Relaxed structures: AlAs0.5625P0.4375/In0.1875Ga0.8125As on GaAs(001)

Each layer is strained to the substrate's lattice, and an alloy is one quasirandom cell.

A superlattice of the two layers (Al24As39Ga20In4P9), relaxed in r2SCAN:
96
Lattice="7.9917 0 0 0 7.9917 0 0 0 33.9235" pbc="T T T"
Al 4.034 -0.001 0.636
Al 0.002 4.006 0.62
Al 3.993 3.996 0.639
Al 7.952 7.981 0.65
As 1.996 4.005 2.048
As 5.995 4.004 2.027
As 2.004 7.983 2.028
P 5.986 7.983 2.011
Al 1.997 1.992 3.439
Al 5.992 1.953 3.371
Al 5.957 6.038 3.403
Al 2.037 6.001 3.47
As 4.02 1.992 4.816
As 7.966 1.99 4.819
P 4.022 6.002 4.798
As 7.968 6.002 4.814
Al 4.047 4.048 6.174
Al 7.938 4 6.224
Al 4.042 7.941 6.182
Al 7.943 7.989 6.233
As 2.012 4.012 7.568
P 5.976 4.012 7.573
As 2.011 7.977 7.563
P 5.978 7.977 7.569
Al 5.947 1.995 8.873
Al 5.991 5.998 8.917
Al 2.045 1.989 8.953
Al 1.998 6.004 8.998
P 4.022 1.981 10.273
As 7.967 1.988 10.283
P 4.02 6.011 10.271
P 7.966 6.005 10.279
Al 4.011 3.999 11.552
Al 7.977 4.047 11.628
Al 4.047 7.989 11.626
Al 7.938 7.942 11.671
As 2.032 4.014 12.979
As 5.96 4.012 13.007
As 2.01 7.975 13.016
P 5.978 7.974 13.036
Al 2.011 2.014 14.385
Al 5.981 1.97 14.363
Al 2.065 5.98 14.44
Al 5.929 6.02 14.417
As 7.986 2.083 15.748
As 7.988 5.909 15.745
As 4.002 1.989 15.805
P 4.003 6.002 15.822
Ga 4.006 4.035 17.183
Ga 3.995 7.951 17.2
Ga 7.984 4 17.257
In 0.005 7.989 17.278
As 2.034 4.003 18.641
As 5.96 4.003 18.656
As 2.128 7.984 18.742
As 5.869 7.984 18.738
Ga 2.068 2.019 20.095
Ga 5.927 2.014 20.099
Ga 2.058 5.972 20.11
Ga 5.936 5.977 20.114
As 0.002 1.999 21.387
As 0.002 5.991 21.408
As 3.996 2.011 21.619
As 3.996 5.98 21.622
In 0.001 0.005 23.03
In 0.001 3.989 23.034
Ga 3.997 3.995 23.048
Ga 3.996 0 23.051
As 2.088 0.001 24.574
As 5.905 0.001 24.575
As 2.102 3.994 24.553
As 5.891 3.994 24.554
Ga 2.054 2.011 25.973
Ga 5.938 2.012 25.974
Ga 2.053 5.98 25.971
Ga 5.939 5.979 25.972
As 0.001 2.087 27.298
As 0.001 5.904 27.298
As 3.995 1.997 27.464
As 3.995 5.994 27.465
In 7.99 0 28.82
Ga 0.003 3.995 28.815
Ga 3.996 0.001 28.883
Ga 3.991 3.994 28.88
As 1.982 3.994 30.286
As 6.008 3.994 30.269
As 2.072 0.001 30.358
As 5.919 0.002 30.36
Ga 2.003 2.006 31.738
Ga 5.988 2.018 31.727
Ga 2.007 5.984 31.731
Ga 5.983 5.973 31.719
As 7.986 6 33.132
As 4.001 2.011 33.156
As 7.986 1.992 33.151
As 4 5.98 33.154
